Relaxed surfaces of TlZr2S4 (P21/m)

Miller indices refer to the conventional cell with roughly a = 6.3 Å, b = 7.3 Å, c = 8.2 Å, beta = 104.7°. A slab's termination, or an adsorbate's site, needn't be the most stable one. Unless it was free, the lattice is the bulk crystal's, which may come from another functional.

A (001) slab (16 S, 4 Tl and 8 Zr atoms), relaxed in r2SCAN:
28
Lattice="6.3237 0 0 0 7.3051 0 0 0 30.7468" pbc="T T F"
Tl 4.248 5.479 7.855
S 2.145 1.826 9.925
S 5.307 3.673 9.928
S 2.164 5.479 9.939
S 5.307 7.285 9.928
Zr 1.102 0.016 11.42
Zr 4.245 1.826 11.376
Zr 1.102 3.637 11.42
Zr 4.256 5.479 11.505
S 3.198 0.022 12.949
S 0.033 1.826 12.905
S 3.198 3.63 12.949
S 0.057 5.479 12.926
Tl 4.407 1.826 15.363
Tl 2.06 5.479 15.384
S 0.086 1.826 17.821
S 3.269 3.675 17.798
S 0.11 5.479 17.842
S 3.269 7.283 17.798
Zr 2.211 1.826 19.242
Zr 5.365 3.668 19.327
Zr 5.365 7.289 19.327
Zr 2.222 5.479 19.371
S 1.16 0.02 20.819
S 4.303 1.826 20.808
S 1.16 3.632 20.819
S 4.321 5.479 20.821
Tl 2.218 1.826 22.892

A (001) slab (16 S, 4 Tl and 8 Zr atoms), relaxed in r2SCAN with the first 10 atoms held:
28
Lattice="6.3237 0 0 0 7.3051 0 0 0 28.3265" pbc="T T F"
Tl 4.398 1.826 12.946
Tl 2.069 5.479 12.951
S 0.096 1.826 15.385
S 3.256 3.668 15.376
S 0.098 5.479 15.401
S 3.256 7.289 15.376
Zr 2.215 1.826 16.842
Zr 5.365 0 16.886
Zr 5.365 3.653 16.886
Zr 2.192 5.479 16.93
S 2.142 1.826 7.547
S 5.319 3.664 7.538
S 5.319 7.294 7.538
S 2.156 5.479 7.563
Zr 4.272 1.826 8.94
Zr 1.097 3.654 9.002
Zr 4.263 5.479 9.002
Zr 1.097 7.304 9.002
S 3.216 0.011 10.509
S 0.043 1.826 10.498
S 3.216 3.642 10.509
S 0.04 5.479 10.511
S 4.313 1.826 18.411
S 4.308 5.479 18.43
S 1.149 0.011 18.451
S 1.149 3.642 18.451
Tl 0.008 5.479 20.43
Tl 2.339 1.826 20.456
